Relaxed crystal structures

PaPd12In3 (P4/mmm), relaxed in r2SCAN:
{"group": "P4/mmm", "cell": {"a": 4.046, "c": 16.035}, "sites": [["Pa", "1a", 0, 0, 0], ["Pd", "1c", 0.5, 0.5, 0], ["Pd", "1d", 0.5, 0.5, 0.5], ["Pd", "2h", 0.5, 0.5, 0.2504], ["Pd", "4i", 0, 0.5, 0.1247], ["Pd", "4i", 0, 0.5, 0.3766], ["In", "1b", 0, 0, 0.5], ["In", "2g", 0, 0, 0.258]]}

LiPaPd6 (Fm-3m), relaxed in r2SCAN:
{"group": "Fm-3m", "cell": {"a": 7.999}, "sites": [["Pa", "4a", 0, 0, 0], ["Li", "4b", 0.5, 0.5, 0.5], ["Pd", "24d", 0, 0.25, 0.25]]}

Pa2Pd2Sn (Cmmm), relaxed in r2SCAN:
{"group": "Cmmm", "cell": {"a": 4.632, "b": 14.497, "c": 3.244}, "sites": [["Pa", "4i", 0, 0.1274, 0], ["Pd", "4j", 0, 0.3036, 0.5], ["Sn", "2c", 0.5, 0, 0.5]]}

Pa2Pd2Sn (P4/mbm), relaxed in r2SCAN:
{"group": "P4/mbm", "cell": {"a": 7.518, "c": 3.905}, "sites": [["Pa", "4h", 0.1765, 0.6765, 0.5], ["Pd", "4g", 0.3707, 0.8707, 0], ["Sn", "2a", 0, 0, 0]]}

PaIn (P-6m2), relaxed in r2SCAN:
{"group": "P-6m2", "cell": {"a": 3.172, "c": 5.659}, "sites": [["Pa", "1a", 0, 0, 0], ["In", "1d", "1/3", "2/3", 0.5]]}

PaIn (P4/mmm), relaxed in r2SCAN:
{"group": "P4/mmm", "cell": {"a": 3.177, "c": 4.931}, "sites": [["Pa", "1a", 0, 0, 0], ["In", "1d", 0.5, 0.5, 0.5]]}

PaIn (P4/mmm), relaxed in LDA:
{"group": "P4/mmm", "cell": {"a": 3.009, "c": 5.021}, "sites": [["Pa", "1a", 0, 0, 0], ["In", "1d", 0.5, 0.5, 0.5]]}

PaSc3Pd12 (P4/mmm), relaxed in r2SCAN:
{"group": "P4/mmm", "cell": {"a": 4.021, "c": 15.976}, "sites": [["Pa", "1a", 0, 0, 0], ["Sc", "1b", 0, 0, 0.5], ["Sc", "2g", 0, 0, 0.2592], ["Pd", "1c", 0.5, 0.5, 0], ["Pd", "1d", 0.5, 0.5, 0.5], ["Pd", "2h", 0.5, 0.5, 0.252], ["Pd", "4i", 0, 0.5, 0.1268], ["Pd", "4i", 0, 0.5, 0.3761]]}

PaSc3Pd12 (Im-3m), relaxed in r2SCAN:
{"group": "Im-3m", "cell": {"a": 8.013}, "sites": [["Pa", "2a", 0, 0, 0], ["Sc", "6b", 0, 0.5, 0.5], ["Pd", "24h", 0, 0.2502, 0.2502]]}
